Relaxed structures: amorphous Ge25As9S52.8Te13.2

A learned potential made each cell by melting and quenching, and set its density. DFT then relaxed only the atoms.

A cell of the glass (As8Ge20S43Te11), relaxed in r2SCAN-D3:
82
Lattice="13.5418 0 0 0 13.5418 0 0 0 13.5418" pbc="T T T"
Te 12.241 1.071 0.031
S 4.358 6.032 0.078
Ge 3.704 10.635 0.076
S 8.724 7.913 0.192
S 9.575 11.261 0.177
Ge 12.743 6.785 0.829
Ge 4.61 8.031 0.995
Ge 9.434 5.989 1.065
S 12.233 8.954 1.12
Te 4.264 12.93 1.067
Ge 10.041 9.366 1.27
Te 7.663 4.152 1.363
S 2.866 9.228 1.642
As 7.895 13.132 2.438
S 5.403 2.03 2.639
S 13.525 5.825 2.665
S 5.986 7.704 2.724
As 5.885 11.608 2.699
S 10.949 3.049 3.031
S 3.3 4.979 3.039
S 9.924 6.485 3.208
S 12.52 13.442 3.189
Ge 11.629 5.092 3.635
Te 9.125 9.733 3.7
S 9.261 12.098 3.939
Ge 4.603 3.525 4.042
Ge 4.723 6.412 3.99
Ge 6.514 0.689 4.124
Ge 12.369 1.78 4.227
S 0.644 3.055 4.526
As 13.206 11.663 4.719
S 5.305 12.471 4.726
S 6.168 4.928 4.817
S 1.564 12.597 5.365
S 3.557 2.413 5.629
S 3.642 7.596 5.565
S 7.288 1.935 5.843
S 11.873 5.382 5.823
S 11.804 1.805 6.402
As 13.193 3.602 6.468
Te 2.147 5.957 6.465
Ge 5.344 2.259 6.915
Te 11.743 11.783 6.919
Ge 2.265 11.115 7.047
Te 13.443 9.662 7.134
As 8.454 6.967 7.191
S 4.628 0.388 7.82
S 9.417 8.961 7.772
S 7.904 12.272 7.825
S 5.761 9.401 7.885
As 6.062 7.174 8.088
S 5.578 4.023 8.263
Ge 3.437 4.795 8.487
Ge 7.643 10.241 8.601
S 1.654 12.769 8.679
S 2.238 2.994 9.06
Ge 6.31 13.281 9.062
As 8.616 5.7 9.386
S 7.397 1.46 9.931
Te 3.084 6.857 10.043
S 6.78 6.745 10.204
Ge 9.973 8.916 10.167
S 10.298 6.75 10.413
Ge 2.954 12.511 10.389
S 5.211 11.982 10.488
S 8.153 10.038 10.765
Te 11.821 1.365 10.889
S 11.831 9.796 10.945
S 10.168 13.138 10.902
Ge 2.938 2.715 11.183
S 4.977 3.508 11.628
Te 2.097 10.428 11.62
S 2.519 0.646 11.871
As 6.213 1.631 11.877
Ge 11.177 11.603 12.182
Ge 2.466 5.94 12.409
S 1.591 3.893 12.539
Te 8.469 2.674 12.744
S 0.77 7.335 12.862
S 13.04 12.372 13.143
S 5.601 9.484 13.2
S 11.27 5.352 13.49

A cell of the glass (As6Ge20S41Te10), relaxed in r2SCAN-D3:
77
Lattice="13.256 0 0 0 13.256 0 0 0 13.256" pbc="T T T"
S 7.842 4.02 0.272
Te 3.394 1.965 0.522
S 9.611 7.207 0.802
S 6.112 9.207 1
S 4.567 5.772 1.098
Ge 2.805 4.451 1.247
S 12.134 11.73 1.596
Te 0.917 12.943 1.627
Ge 8.931 5.308 1.713
S 9.093 0.936 1.97
S 13.238 8.312 2.33
S 2.789 10 2.448
S 5.427 12.309 2.637
Ge 4.997 10.128 2.727
Te 11.058 4.34 2.77
Ge 10.518 12.676 2.811
As 2.143 7.883 2.939
Ge 5.531 5.098 3.013
S 5.32 2.929 3.06
S 1.602 4.331 3.137
Te 9.309 10.445 3.164
S 7.539 5.952 3.354
Ge 9.861 2.202 3.659
S 11.35 0.708 4.44
Ge 12.916 8.718 4.489
S 5.697 9.198 4.618
S 4.456 6.207 4.673
As 5.44 12.895 4.802
Ge 2.913 4.656 4.949
As 2.387 1.037 4.983
S 1.649 8.047 5.178
S 12.526 10.791 5.222
S 11.049 7.831 5.281
As 10.42 10.028 5.565
S 3.354 12.38 5.606
Te 4.53 2.696 5.686
Te 8.434 3 5.672
Te 6.684 10.997 6.005
S 1.479 5.012 6.567
S 0.984 1.301 6.725
Te 7.838 0.767 7.123
Ge 10.186 12.727 7.546
Ge 1.751 3.126 7.787
S 3.903 2.816 8.129
S 8.202 8.235 8.482
S 4.704 7.683 8.632
S 11.439 1.163 8.827
S 11.626 9.517 8.823
S 8.765 11.764 9.173
S 1.216 7.557 9.278
S 2.911 10.798 9.31
Ge 9.548 9.727 9.522
Ge 3.042 8.62 9.809
Te 0.414 3.595 9.924
Ge 6.458 8.3 9.871
Ge 12.545 12.037 10.055
S 8.421 2.101 10.683
S 9.904 5.62 10.749
Ge 12.718 8.353 10.683
S 6.187 10.33 10.727
Ge 10.502 1.23 10.835
S 1.5 0.274 10.898
As 2.481 4.887 10.98
Ge 2.2 11.425 11.315
Te 4.286 2.883 11.39
S 6.689 6.864 11.581
S 9.542 9.291 11.717
S 11.057 12.579 11.762
Ge 9.317 3.765 11.863
S 0.341 10.332 11.872
Ge 8.872 7.187 11.959
S 3.392 8.248 11.998
S 11.256 2.786 12.306
Ge 4.916 9.801 12.477
As 0.871 1.307 12.835
S 3.829 11.726 12.806
S 1.352 5.112 12.946

A cell of the glass (As8Ge20S43Te11), relaxed in r2SCAN-D3:
82
Lattice="13.5418 0 0 0 13.5418 0 0 0 13.5418" pbc="T T T"
Ge 7.047 3.847 0.052
Ge 2.745 7.26 0.145
S 0.759 8.255 0.075
Ge 3.557 13.434 0.315
S 4.914 3.741 0.688
As 9.256 8.595 0.707
Te 6.975 11.769 0.846
Ge 9.512 12.19 0.905
Te 1.057 12.487 0.891
Te 11.159 10.331 1.31
S 6.254 7.074 1.565
S 8.48 4.178 1.733
S 10.109 0.554 1.914
Ge 4.85 5.441 2.115
S 2.785 6.272 2.123
S 4.361 10.78 2.452
Ge 7.925 6.14 2.7
S 9.596 7.598 2.715
As 6.549 10.613 3.192
S 0.374 2.021 3.552
S 1.228 10.375 3.669
S 13.054 0.257 4.149
S 5.23 4.633 4.159
Ge 3.236 11.125 4.335
Te 7.146 12.731 4.616
S 3.171 13.301 4.8
As 6.92 5.92 4.927
S 1.571 4.754 5.181
S 11.587 10.321 5.205
S 11.85 6.738 5.41
As 2.915 7.94 5.417
As 13.48 3.181 5.498
Te 8.622 4.032 5.606
Ge 0.254 10.214 5.663
Ge 1.114 13.488 5.695
S 4.121 9.837 5.937
Ge 11.075 8.558 6.426
Ge 10.155 5.846 6.581
S 1.043 8.399 6.637
S 9.012 7.838 6.823
S 7.465 11.623 6.752
S 0.91 1.747 6.978
S 4.161 2.992 6.971
Ge 2.801 4.698 7.049
S 3.839 6.733 7.108
S 0.731 11.83 7.11
S 7.035 1.464 7.643
Ge 6.435 12.97 8.238
S 12.133 8.758 8.409
S 4.278 12.552 8.406
Te 11.323 4.684 8.55
Ge 5.851 3.357 8.571
As 0.046 6.09 8.733
S 1.59 4.454 8.943
S 10.906 12.15 8.998
Te 9.499 2.045 9.258
Ge 11.183 10.128 9.874
S 5.829 7.612 10.019
S 2.294 8.898 10.061
Te 1.148 0.116 10.209
S 7.279 12.308 10.242
Ge 9.296 13.186 10.155
Ge 3.763 0.027 10.354
S 9.209 9.579 10.74
Te 11.845 2.168 10.823
Te 4.732 2.34 10.818
S 13.155 6.431 10.93
As 9.4 7.338 10.922
Ge 3.931 7.843 11.158
Ge 0.54 8.408 11.388
S 12.822 10.263 11.374
S 7.361 4.873 11.629
As 7.08 7.118 11.865
S 3.145 5.908 11.969
S 4.103 12.127 12.004
S 10.206 13.167 12.337
Te 1.214 1.083 12.777
S 10.98 3.2 12.842
S 7.506 1.748 12.957
S 10.318 7.056 12.984
S 4.242 8.832 13.151
Ge 9.657 1.553 13.489

A cell of the glass (As8Ge20S42Te10), relaxed in r2SCAN-D3:
80
Lattice="13.4152 0 0 0 13.4152 0 0 0 13.4152" pbc="T T T"
Ge 7.142 12.476 0.2
S 11.445 7.176 1.015
S 5.125 12.47 1.036
Ge 2.057 8.288 1.061
Te 3.841 2.627 1.32
S 5.517 8.639 1.282
Ge 12.751 3.688 1.71
S 8.158 11.217 1.665
As 5.94 4.191 1.793
Te 1.912 11.64 1.765
S 13.325 1.518 1.864
Te 12.57 11.01 1.918
As 1.329 5.21 2.029
Ge 6.011 10.874 2.558
S 8.31 7.256 2.905
Te 0.068 7.418 2.906
S 11.017 4.19 3.018
Ge 6.098 7.504 3.038
S 4.957 5.557 3.25
As 11.27 12.458 3.623
Ge 3.4 1.786 3.802
As 12.91 0.918 4.004
Te 2.783 12.593 4.17
Ge 11.004 2.418 4.368
S 9.009 1.335 4.473
S 1.919 3.352 4.608
S 5.47 1.782 4.745
Te 2.195 7.27 4.904
S 5.456 8.403 4.984
As 8.977 6.913 5.066
S 10.848 8.168 5.122
S 8.291 10.718 5.344
S 1.789 9.584 5.521
S 11.846 11.675 5.7
Ge 7.446 8.702 5.866
Ge 10.293 10.127 6.077
S 11.05 3.131 6.482
Ge 9.076 2.114 6.558
Ge 5.626 2.753 6.749
Ge 2.303 3.578 6.794
S 7.611 3.751 6.906
S 4.317 4.5 7.079
S 2.162 1.528 7.636
Ge 2.705 9.514 7.558
S 0.867 5.007 7.705
S 3.9 11.454 7.791
S 8.916 0.385 7.969
S 6.954 8.642 8.025
S 3.477 7.741 8.301
S 10.439 10.012 8.312
S 9.724 6.399 8.397
S 5.627 1.282 8.463
Ge 8.962 8.463 8.958
Ge 3.635 1.664 9.313
Te 0.79 10.42 9.458
S 11.53 3.545 9.672
S 6.268 5.764 9.731
S 8.84 1.445 9.783
Te 0.449 3.993 9.854
Ge 3.134 11.579 9.862
Ge 10.637 5.52 10.212
S 3.582 3.547 10.564
S 3.183 0.135 10.865
As 5.818 3.88 10.941
S 12.163 6.967 10.914
As 2.051 8.752 11.104
S 10.593 11.912 11.072
As 8.07 8.966 11.205
Ge 8.803 13.243 11.326
Ge 7.605 6.491 11.425
S 3.88 10.122 11.365
S 6.995 11.953 11.397
S 9.182 4.975 11.844
Te 10.315 9.9 12.375
Te 5.476 5.688 12.943
Ge 12.525 6.091 12.937
S 0.76 9.411 12.869
S 12.203 3.846 12.981
S 8.438 0.903 13.248
S 1.4 5.998 13.308

A cell of the glass (As6Ge20S42Te11), relaxed in r2SCAN-D3:
79
Lattice="13.3856 0 0 0 13.3856 0 0 0 13.3856" pbc="T T T"
Te 1.892 3.479 0.101
Ge 6.812 10.292 0.147
Te 12.225 13.139 0.301
S 6.616 1.398 0.409
Te 9.084 11.592 0.415
Te 11.134 2.283 0.539
S 2.412 7.821 0.494
S 12.704 5.314 0.785
S 5.449 4.525 0.865
S 3.062 1.738 1.213
Ge 12.117 7.394 1.41
Ge 5.136 2.471 1.716
S 9.984 7.671 1.934
S 1.457 11.023 2.022
As 9.376 5.453 2.072
Te 6.434 8.71 2.089
As 0.887 4.521 2.28
Ge 1.725 8.855 2.364
S 7.16 12.509 2.918
S 13.339 2.606 3.245
S 7.436 5.586 3.282
S 13.287 7.923 3.253
As 4.648 10.184 3.331
S 8.995 2.185 3.533
S 10.887 4.881 3.62
S 3.325 8.393 3.842
S 5.34 2.162 3.93
S 11.995 12.439 3.898
S 2.365 0.086 4.055
Ge 0.78 11.865 4.051
Ge 7.237 1.015 4.157
Ge 1.348 1.942 4.9
Ge 7.412 11.502 4.916
Ge 9.553 3.788 5.037
S 9.143 10.116 4.973
S 2.58 3.743 5.393
S 5.608 10.243 5.4
Ge 11.211 10.932 5.438
Te 8.024 5.791 5.593
S 1.151 10.499 5.751
Ge 12.787 8.974 5.993
S 7.448 13.377 6.144
S 0.508 1.15 6.761
Te 11.2 2.892 6.776
Ge 2.336 13.136 7.319
Ge 3.27 3.383 7.525
S 5.089 4.663 7.512
S 2.936 7.627 7.813
Te 11.149 12.198 7.787
S 3.902 1.378 8.031
S 6.741 7.679 8.336
S 9.349 5.83 8.621
S 7.835 2.474 8.715
Ge 9.733 3.62 8.731
Te 12.147 9.818 8.745
S 1.813 4.25 9.071
Ge 4.709 8.162 9.072
S 4.638 10.407 9.157
Ge 6.331 4.069 9.262
As 1.392 10.624 9.331
S 1.237 12.803 9.501
Ge 2.419 6.324 9.568
As 7.515 6.178 9.91
S 7.594 12.31 10.133
S 11.079 3.191 10.465
S 0.552 6.916 10.684
S 4.206 6.882 10.836
Ge 6.049 10.81 10.814
S 5.098 3.162 10.896
Te 11.925 12.822 11.016
Te 9.515 11.177 11.122
S 1.601 10.452 11.583
S 7.041 9.003 11.66
As 9.603 2.131 11.798
S 8.465 4.117 12.172
Ge 0.978 8.446 12.274
Ge 6.451 3.32 12.66
S 5.105 11.508 12.715
S 12.316 8.817 13.093

A cell of the glass (As8Ge20S42Te10), relaxed in r2SCAN-D3:
80
Lattice="13.4152 0 0 0 13.4152 0 0 0 13.4152" pbc="T T T"
Ge 6.954 7.588 0.384
As 2.624 1.717 0.555
Te 9.761 10.414 0.645
Ge 12.288 10.028 0.747
S 7.568 2.863 0.92
S 3.911 11.918 0.991
S 8.717 6.458 1.076
As 5.914 1.356 1.151
Ge 2.178 10.547 1.186
S 0.236 11.673 1.312
S 4.247 2.697 1.849
S 6.034 8.993 1.867
S 10.919 3.359 2.159
Te 2.575 6.182 2.251
S 12.383 8.381 2.26
Ge 8.939 2.505 2.672
Te 0.786 4.21 2.769
S 8.954 0.334 3.109
Ge 0.982 7.981 3.125
S 2.47 9.668 3.205
As 10.517 4.98 3.735
Ge 6.884 8.732 3.927
S 12.501 0.596 3.994
S 9.017 8.063 4.052
S 8.526 3.998 4.292
S 10.8 11.087 4.375
Ge 10.491 13.28 4.726
S 7.133 10.706 4.96
Ge 0.24 5.187 5.086
S 5.739 7.306 5.188
S 0.269 7.431 5.195
S 2.374 1.249 5.318
Ge 9.194 9.89 5.334
S 11.683 4.286 5.594
Ge 0.396 0.246 5.761
Te 3.889 8.414 6.259
S 0.468 11.477 6.253
S 9.917 0.617 6.676
S 1.699 4.768 6.744
Ge 1.777 2.566 7.028
S 5.167 4.715 7.044
As 4.285 11.808 7.155
As 9.537 6.967 7.292
S 13.25 1.609 7.446
S 9.772 9.281 7.413
S 6.014 13.051 7.827
Te 8.956 3.425 7.953
S 4.779 9.732 8.04
Ge 9.89 12.056 8.156
Ge 7.015 5.007 8.285
S 7.579 7.123 8.488
Ge 0.838 11.627 8.48
S 2.814 12.718 8.675
S 3.009 2.484 8.934
Ge 4.055 4.42 8.94
S 11.08 6.729 8.936
S 1.293 9.515 9.293
Ge 10.376 4.74 9.716
Te 12.168 12.53 9.698
S 3.252 6.176 10.078
S 8.702 12.654 10.139
Ge 6.46 13.027 10.114
Te 12.218 3.023 10.201
S 5.947 4.337 10.287
As 5.369 6.572 10.915
S 5.272 11.131 10.957
Ge 1.197 10.127 11.419
S 9.021 5.037 11.474
S 1.638 12.314 11.675
As 9.579 9.054 11.789
S 7.36 8.807 11.976
S 12.566 9.492 12.009
Te 4.669 1.33 12.051
Ge 3.841 12.237 12.158
Te 1.803 3.665 12.45
Ge 10.016 6.697 12.619
As 12.602 3.523 12.755
Te 12.554 6.139 12.778
S 2.453 9.04 12.927
S 5.175 6.296 13.13
